Relaxed crystal structures

NiBeGa2 (P4mm), relaxed in r2SCAN:
{"group": "P4mm", "cell": {"a": 2.662, "c": 7.16}, "sites": [["Be", "1a", 0, 0, 0], ["Ni", "1b", 0.5, 0.5, 0.1716], ["Ga", "1a", 0, 0, 0.407], ["Ga", "1b", 0.5, 0.5, 0.7532]]}

MgPdGa2 (Cmcm), relaxed in r2SCAN:
{"group": "Cmcm", "cell": {"a": 4.024, "b": 9.236, "c": 7.29}, "sites": [["Mg", "4c", 0, 0.0723, 0.25], ["Pd", "4c", 0, 0.7848, 0.25], ["Ga", "8f", 0, 0.3628, 0.052]]}

MgPdAl2 (Cmcm), relaxed in r2SCAN:
{"group": "Cmcm", "cell": {"a": 4.052, "b": 9.196, "c": 7.356}, "sites": [["Mg", "4c", 0, 0.0654, 0.25], ["Pd", "4c", 0, 0.7788, 0.25], ["Al", "8f", 0, 0.3545, 0.0556]]}

PdBeGa2 (Cmcm), relaxed in r2SCAN:
{"group": "Cmcm", "cell": {"a": 3.7, "b": 7.999, "c": 7.524}, "sites": [["Pd", "4c", 0, 0.0403, 0.25], ["Be", "4c", 0, 0.7368, 0.25], ["Ga", "8f", 0, 0.3526, 0.0705]]}
